Relaxed structures: I4/mmm RbAgO(101) on C2/c Ta2O5(100)

1 cell of RbAgO(101) on 2 of Ta2O5(100), with [11-1] along [011]; the film is strained by −2.9% and −4.2% in the plane and +3.6% along its normal. The learned potential PET-MAD placed the film on the substrate, for up to three pairs of terminations. DFT then relaxed up to 6 Å on each side of the interface, with the rest of the substrate held and the rest of the film rigid, and the same atoms of each slab alone.

The interface (16 Ag, 76 O, 16 Rb and 24 Ta atoms), relaxed in r2SCAN+rVV10:
132
Lattice="4.8378 5.5109 0 -4.8378 5.5109 0 0 0 53.76" pbc="T T F"
O -0.148 2.387 6.881
O 0.137 5.141 6.883
O -0.148 7.898 6.881
O 0.137 10.652 6.883
Ta 1.074 3.646 7.69
O -2.282 4.876 7.695
O 2.556 4.876 7.695
Ta -1.083 6.403 7.689
Ta 3.755 6.403 7.689
O -2.569 7.63 7.696
O 2.269 7.63 7.696
Ta 1.074 9.157 7.69
O -0.496 0.986 9.483
O 0.492 3.737 9.486
O -0.496 6.497 9.483
O 0.492 9.248 9.486
O -2.139 2.864 10.823
O -2.699 5.619 10.823
O 2.139 5.619 10.823
O -2.139 8.375 10.823
Ta 1.195 4.095 11.218
Ta -1.194 6.85 11.217
Ta 3.644 6.85 11.217
Ta 1.195 9.606 11.218
O 0.348 2.291 12.032
O -0.348 5.046 12.032
O 0.348 7.802 12.032
O -0.348 10.557 12.032
O -2.767 3.976 13.136
O 2.071 3.976 13.136
O -2.071 6.731 13.136
O 2.767 6.731 13.136
Ta 1.231 2.188 13.953
Ta -1.231 4.943 13.953
Ta 3.607 4.943 13.953
Ta 1.231 7.699 13.953
O 0.273 0.659 14.339
O -0.273 3.414 14.339
O 0.273 6.17 14.339
O -0.273 8.925 14.339
O 1.959 2.548 15.684
O -1.959 5.304 15.684
O 2.879 5.304 15.684
O 1.959 8.059 15.684
O -0.273 1.682 17.029
O 0.273 4.437 17.029
O -0.273 7.193 17.029
O 0.273 9.948 17.029
Ta 1.231 2.908 17.415
Ta -1.231 5.664 17.415
Ta 3.607 5.664 17.415
Ta 1.231 8.419 17.415
O -2.071 3.876 18.232
O 2.767 3.876 18.232
O -2.767 6.631 18.232
O 2.071 6.631 18.232
O 0.35 2.811 19.349
O -0.35 5.566 19.346
O 4.49 5.57 19.342
O 0.35 8.322 19.339
Ta -1.2 3.768 20.135
Ta -3.64 6.525 20.141
Ta 1.197 6.524 20.14
Ta -1.199 9.278 20.128
O 2.136 4.995 20.546
O -2.142 7.752 20.549
O 2.698 7.751 20.549
O -2.693 4.998 20.551
O 0.497 1.338 21.905
O -0.496 4.092 21.9
O 0.478 6.885 21.882
O -0.462 9.646 21.859
O 2.281 2.955 23.563
O 2.53 5.722 23.551
Ta -1.106 9.74 23.617
Ta 1.099 1.443 23.676
Ta -1.045 4.176 23.687
O -2.307 5.669 23.746
Ta 1.049 6.959 23.671
O -2.517 2.932 23.777
O -0.154 8.255 24.422
O -4.762 5.489 24.52
O 0.145 5.464 24.483
O -0.086 2.713 24.554
Rb -3.36 4.036 26.492
O -0.164 7.831 27.463
Rb -0.261 1.506 27.787
Ag 1.242 6.557 28.118
Ag -1.665 6.672 28.095
O -3.107 5.437 28.843
O 2.682 5.381 28.906
Ag 1.24 4.115 29.579
Ag -1.665 4.183 29.581
Rb -0.233 9.275 29.862
O -0.244 2.914 30.303
Rb -3.232 6.707 31.414
Rb 2.757 6.701 31.408
O -0.23 10.456 32.468
Rb -0.226 4.116 32.992
Ag 3.162 3.749 33.245
Ag 1.215 9.24 33.225
O -2.178 2.507 33.977
O 1.727 2.533 34.016
Ag 1.224 6.798 34.743
Ag -1.668 6.815 34.761
Rb -0.227 0.918 34.997
O -0.221 5.601 35.519
Rb -2.068 3.884 36.564
Rb 1.618 3.9 36.585
O -0.23 2.183 37.627
Rb -0.226 6.865 38.15
Ag -3.623 6.478 38.384
Ag 3.162 6.498 38.404
O -2.178 5.256 39.135
O 1.727 5.282 39.174
Ag 3.17 4.053 39.92
Ag 1.224 9.547 39.902
Rb -0.227 3.667 40.156
O -0.221 8.349 40.678
Rb -2.053 6.609 41.738
Rb 1.639 6.588 41.699
O -0.208 4.833 42.78
Rb -0.196 9.604 43.334
Ag -1.69 3.617 43.509
Ag 1.238 3.632 43.59
O 1.687 7.889 44.203
O -2.152 7.96 44.439
Ag 3.133 6.741 45.057
Rb -0.204 6.23 45.154
Ag -3.625 6.719 45.175
O 4.561 5.533 45.834
Rb 3.141 3.72 46.846

The strained slab of I4/mmm RbAgO(101) alone (16 Ag, 16 O and 16 Rb atoms), relaxed in r2SCAN+rVV10:
48
Lattice="4.8378 5.5109 0 -4.8378 5.5109 0 0 0 33.6" pbc="T T F"
Rb 1.221 9.601 6.575
O -0.202 7.771 7.517
Rb -0.254 1.564 8.226
Ag -1.671 6.581 8.2
Ag 1.233 6.575 8.301
O -3.145 5.354 8.942
O 2.677 5.429 9.162
Ag -1.698 4.169 9.78
Ag 1.216 4.197 9.864
Rb -0.277 9.213 10.047
O -0.253 2.97 10.592
Rb -3.23 6.703 11.632
Rb 2.748 6.721 11.67
O -0.23 10.472 12.691
Rb -0.226 4.132 13.215
Ag 1.215 9.256 13.449
Ag 3.162 3.765 13.469
O -2.178 2.523 14.2
O 1.727 2.549 14.239
Ag -1.668 6.831 14.985
Ag 1.223 6.814 14.966
Rb -0.227 0.933 15.22
O -0.221 5.616 15.742
Rb -2.068 3.9 16.788
Rb 1.617 3.916 16.808
O -0.23 2.199 17.85
Rb -0.226 6.881 18.374
Ag -3.623 6.494 18.607
Ag 3.162 6.513 18.627
O -2.178 5.272 19.359
O 1.727 5.298 19.398
Ag 3.17 4.069 20.143
Ag 1.223 9.563 20.125
Rb -0.227 3.682 20.379
O -0.221 8.365 20.901
Rb 1.639 6.604 21.922
Rb -2.053 6.625 21.961
O -0.209 4.849 23.004
Rb -0.196 9.62 23.557
Ag -1.69 3.632 23.732
Ag 1.238 3.648 23.814
O 1.686 7.905 24.426
O -2.152 7.976 24.662
Ag 3.132 6.757 25.28
Rb -0.204 6.246 25.377
Ag -3.625 6.735 25.398
O 4.561 5.549 26.057
Rb 3.14 3.735 27.069
